Relaxed structures: Fm-3m Co2FeGa(110) on Pnma GdScO3(001)

2 cells of Co2FeGa(110) on 1 of GdScO3(001), with [001] along [100]; the film is strained by +1.5% and −1.1% in the plane and −0.3% along its normal. The learned potential PET-MAD placed the film on the substrate, for up to three pairs of terminations. DFT then relaxed up to 6 Å on each side of the interface, with the rest of the substrate held and the rest of the film rigid, and the same atoms of each slab alone.

The interface (24 Co, 12 Fe, 12 Ga, 14 Gd, 42 O and 14 Sc atoms), relaxed in r2SCAN+rVV10:
118
Lattice="5.7402 0 0 0 7.9097 0 0 0 43.2" pbc="T T F"
O 2.095 0.186 6.764
O 2.091 3.765 6.758
O 0.332 5.931 7.018
Gd 3.09 1.98 7.489
Sc 0.225 3.996 7.534
Gd 2.606 5.934 7.538
Sc 0.225 7.867 7.54
O 5.368 1.976 7.809
O 4.079 4.5 8.603
O 4.083 7.359 8.605
O 1.089 4.39 9.291
O 1.095 7.461 9.29
O 2.531 1.977 9.559
Gd 5.375 5.927 10.071
Sc 2.909 3.97 10.232
Sc 2.911 7.892 10.233
Gd 0.374 1.979 10.346
O 3.208 5.932 10.938
O 4.622 0.579 11.276
O 4.623 3.38 11.275
O 1.757 0.512 11.89
O 1.757 3.443 11.89
O 0.299 5.932 12.251
Gd 3.228 1.977 12.832
Sc 0 0 12.931
Sc 0 3.955 12.931
Gd 2.512 5.932 13.031
O 5.441 1.977 13.611
O 3.983 4.467 13.972
O 3.983 7.398 13.972
O 1.113 4.467 14.616
O 1.113 7.398 14.616
O 2.571 1.977 14.977
Gd 5.382 5.932 15.557
Sc 2.87 0 15.657
Sc 2.87 3.955 15.657
Gd 0.358 1.977 15.756
O 3.169 5.932 16.337
O 4.627 0.512 16.698
O 4.627 3.443 16.698
O 1.757 0.512 17.341
O 1.757 3.443 17.341
O 0.299 5.932 17.702
Gd 3.228 1.977 18.283
Sc 0 0 18.382
Sc 0 3.955 18.382
Gd 2.512 5.932 18.482
O 5.441 1.977 19.062
O 3.983 4.467 19.423
O 3.983 7.398 19.423
O 1.129 4.474 20.047
O 1.129 7.39 20.046
O 2.567 1.978 20.437
Gd 5.37 5.933 20.997
Sc 2.859 0.022 21.098
Sc 2.859 3.933 21.098
Gd 0.355 1.977 21.208
O 3.145 5.932 21.736
O 4.682 0.407 22.037
O 4.681 3.546 22.039
O 1.692 0.491 22.798
O 1.693 3.465 22.799
O 0.278 5.932 23.248
Sc 5.614 0.015 23.773
Sc 5.614 3.939 23.773
Gd 2.52 5.932 23.821
Gd 3.054 1.977 23.949
O 5.314 1.977 24.35
O 3.76 4.241 24.594
O 3.759 7.624 24.591
Co 5.292 1.972 26.387
Fe 3.811 3.978 26.501
Fe 3.812 7.875 26.499
Ga 1.015 3.948 26.593
Co 5.32 5.926 26.616
Ga 1.014 7.905 26.592
Co 2.377 1.971 26.702
Co 2.361 5.927 26.741
Ga 3.89 1.97 28.541
Co 5.267 3.949 28.539
Co 5.267 7.902 28.539
Co 2.436 0 28.577
Fe 0.941 1.971 28.57
Co 2.436 3.941 28.577
Fe 0.965 5.926 28.622
Ga 3.862 5.925 28.603
Co 2.409 1.971 30.546
Co 5.277 1.972 30.567
Ga 0.974 3.946 30.552
Fe 3.844 3.943 30.566
Co 2.413 5.926 30.58
Co 5.274 5.926 30.583
Ga 0.974 7.906 30.552
Fe 3.845 7.908 30.566
Fe 0.972 1.969 32.554
Ga 3.842 1.969 32.554
Co 2.407 3.946 32.554
Co 5.277 3.946 32.554
Fe 0.972 5.924 32.554
Ga 3.842 5.924 32.554
Co 2.407 7.901 32.554
Co 5.277 7.901 32.554
Co 2.407 1.969 34.548
Co 5.277 1.969 34.548
Ga 0.972 3.946 34.548
Fe 3.842 3.946 34.548
Co 2.407 5.924 34.548
Co 5.277 5.924 34.548
Ga 0.972 7.901 34.548
Fe 3.842 7.901 34.548
Fe 0.972 1.969 36.541
Ga 3.842 1.969 36.541
Co 2.407 3.946 36.541
Co 5.277 3.946 36.541
Fe 0.972 5.924 36.541
Ga 3.842 5.924 36.541
Co 2.407 7.901 36.541
Co 5.277 7.901 36.541

The strained slab of Fm-3m Co2FeGa(110) alone (24 Co, 12 Fe and 12 Ga atoms), relaxed in r2SCAN+rVV10:
48
Lattice="5.7402 0 0 0 7.9097 0 0 0 23.04" pbc="T T F"
Ga 0.933 3.948 6.436
Ga 0.933 7.903 6.436
Co 2.36 1.971 6.563
Co 5.247 1.971 6.563
Fe 3.803 3.948 6.612
Co 2.36 5.926 6.563
Co 5.247 5.926 6.563
Fe 3.803 7.903 6.612
Fe 0.933 1.971 8.528
Co 2.362 3.948 8.517
Co 5.245 3.948 8.517
Fe 0.933 5.926 8.528
Co 2.362 7.903 8.517
Co 5.245 7.903 8.517
Ga 3.803 1.971 8.554
Ga 3.803 5.926 8.554
Co 2.363 1.97 10.526
Co 5.244 1.97 10.526
Ga 0.933 3.948 10.526
Fe 3.803 3.948 10.526
Co 2.363 5.925 10.526
Co 5.244 5.925 10.526
Ga 0.933 7.903 10.526
Fe 3.803 7.903 10.526
Fe 0.933 1.97 12.517
Ga 3.803 1.97 12.517
Co 2.368 3.947 12.517
Co 5.239 3.947 12.517
Fe 0.933 5.925 12.517
Ga 3.803 5.925 12.517
Co 2.368 7.902 12.517
Co 5.239 7.902 12.517
Co 2.368 1.97 14.51
Co 5.239 1.97 14.51
Ga 0.933 3.947 14.51
Fe 3.803 3.947 14.51
Co 2.368 5.925 14.51
Co 5.239 5.925 14.51
Ga 0.933 7.902 14.51
Fe 3.803 7.902 14.51
Fe 0.933 1.97 16.503
Ga 3.803 1.97 16.503
Co 2.368 3.947 16.503
Co 5.239 3.947 16.503
Fe 0.933 5.925 16.503
Ga 3.803 5.925 16.503
Co 2.368 7.902 16.503
Co 5.239 7.902 16.503
